Relaxed surfaces of Ta4B4SiGa (P2/c)

Miller indices refer to the conventional cell with roughly a = 4.6 Å, b = 11.3 Å, c = 4.6 Å, beta = 92.2°. A slab's termination, or an adsorbate's site, needn't be the most stable one. Unless it was free, the lattice is the bulk crystal's, which may come from another functional.

A (010) slab (16 B, 4 Ga, 4 Si and 16 Ta atoms), relaxed in r2SCAN with the first 20 atoms held:
40
Lattice="6.2962 0 0 -0.0033 6.588 0 0 0 26.1631" pbc="T T F"
B 0.787 0.824 11.07
B 3.935 0.824 11.078
B 0.785 4.118 11.078
B 3.933 4.118 11.07
B 2.357 0.82 12.025
B 5.512 0.827 12.025
B 2.362 4.121 12.025
B 5.504 4.114 12.025
Ta 0.785 2.469 12.785
Ta 3.934 2.472 12.785
Ta 0.785 5.766 12.785
Ta 3.932 5.763 12.785
Ta 2.361 0.825 14.619
Ta 5.508 0.822 14.619
Ta 2.358 4.116 14.619
Ta 5.508 4.119 14.619
B 0.789 2.474 15.379
B 3.931 2.467 15.379
B 0.781 5.761 15.379
B 3.935 5.768 15.379
Ga 2.36 2.471 7.103
Ga 0.788 0.78 8.302
Ga 3.932 4.161 8.302
Si 3.857 0.903 8.858
Si 0.863 4.038 8.858
Ta 5.508 2.471 10.249
Ta 2.358 5.765 10.248
Ta 5.506 5.765 10.212
Ta 2.36 2.471 10.322
B 5.508 2.471 16.325
B 2.358 5.765 16.335
B 2.36 2.471 16.4
B 5.506 5.765 16.37
Ta 0.791 0.832 17.153
Ta 3.932 0.831 17.16
Ta 0.787 4.11 17.16
Ta 3.929 4.109 17.153
Si 5.508 2.471 18.467
Si 2.358 5.765 18.476
Ga 5.506 5.765 18.851

A (010) slab (8 B, 2 Ga, 2 Si and 8 Ta atoms), relaxed in r2SCAN:
20
Lattice="4.5553 0 0 0.2064 4.5529 0 0 0 24.9223" pbc="T T F"
Ga 3.416 0 6.8
Si 1.242 2.276 7.72
Ta 1.139 0 9.017
Ta 3.52 2.276 9.018
B 3.416 0 9.783
B 1.242 2.276 9.856
B 2.336 1.132 10.796
B 4.703 3.421 10.796
Ta 4.605 1.139 11.547
Ta 2.434 3.414 11.547
Ta 2.328 1.139 13.375
Ta 0.156 3.414 13.375
B 0.058 1.132 14.127
B 2.426 3.421 14.127
B 1.139 0 15.139
B 3.52 2.276 15.067
Ta 3.416 0 15.906
Ta 1.242 2.276 15.904
Si 3.52 2.276 17.203
Ga 1.139 0 18.122

A (010) slab (24 B, 6 Ga, 6 Si and 24 Ta atoms), relaxed in r2SCAN:
60
Lattice="6.2962 0 0 3.1431 9.8821 0 0 0 27.4038" pbc="T T F"
Ga 2.36 2.471 7.139
Ga 0.807 0.795 8.373
Ga 3.913 4.146 8.373
Si 3.868 0.824 8.889
Si 7.148 4.117 8.889
Si 3.931 7.412 8.94
Ta 5.508 2.471 10.25
Ta 5.509 5.761 10.229
Ta 8.65 9.063 10.229
Ta 2.36 2.471 10.331
Ta 2.362 5.768 10.257
Ta 5.501 9.055 10.257
B 7.079 7.412 11.003
B 0.782 0.822 11.053
B 3.932 0.831 11.076
B 3.938 4.119 11.053
B 7.084 4.11 11.076
B 3.931 7.412 11.077
B 5.513 0.825 12.034
B 5.503 4.116 12.034
B 5.512 7.408 12.031
B 8.647 7.415 12.031
B 2.354 0.818 12.061
B 2.366 4.123 12.061
Ta 3.938 2.467 12.803
Ta 7.077 2.474 12.803
Ta 3.933 5.762 12.783
Ta 7.081 5.763 12.784
Ta 3.929 9.061 12.783
Ta 7.078 9.06 12.784
Ta 2.362 0.822 14.62
Ta 5.51 0.821 14.621
Ta 2.358 4.119 14.62
Ta 5.506 4.12 14.621
Ta 2.362 7.408 14.601
Ta 5.501 7.415 14.601
B 7.073 5.759 15.342
B 7.086 9.064 15.342
B 0.792 2.467 15.373
B 3.927 2.474 15.373
B 3.936 5.766 15.37
B 3.927 9.057 15.37
B 5.508 2.471 16.327
B 2.355 5.772 16.328
B 5.507 9.051 16.328
B 2.36 2.471 16.401
B 5.502 5.763 16.351
B 8.657 9.06 16.351
Ta 3.938 0.827 17.147
Ta 7.078 4.114 17.147
Ta 7.079 7.412 17.073
Ta 0.789 0.82 17.174
Ta 3.931 4.122 17.174
Ta 3.931 7.412 17.154
Si 5.508 2.471 18.464
Si 2.291 5.766 18.515
Si 5.572 9.058 18.515
Ga 5.526 5.736 19.031
Ga 8.633 9.087 19.031
Ga 7.079 7.412 20.265
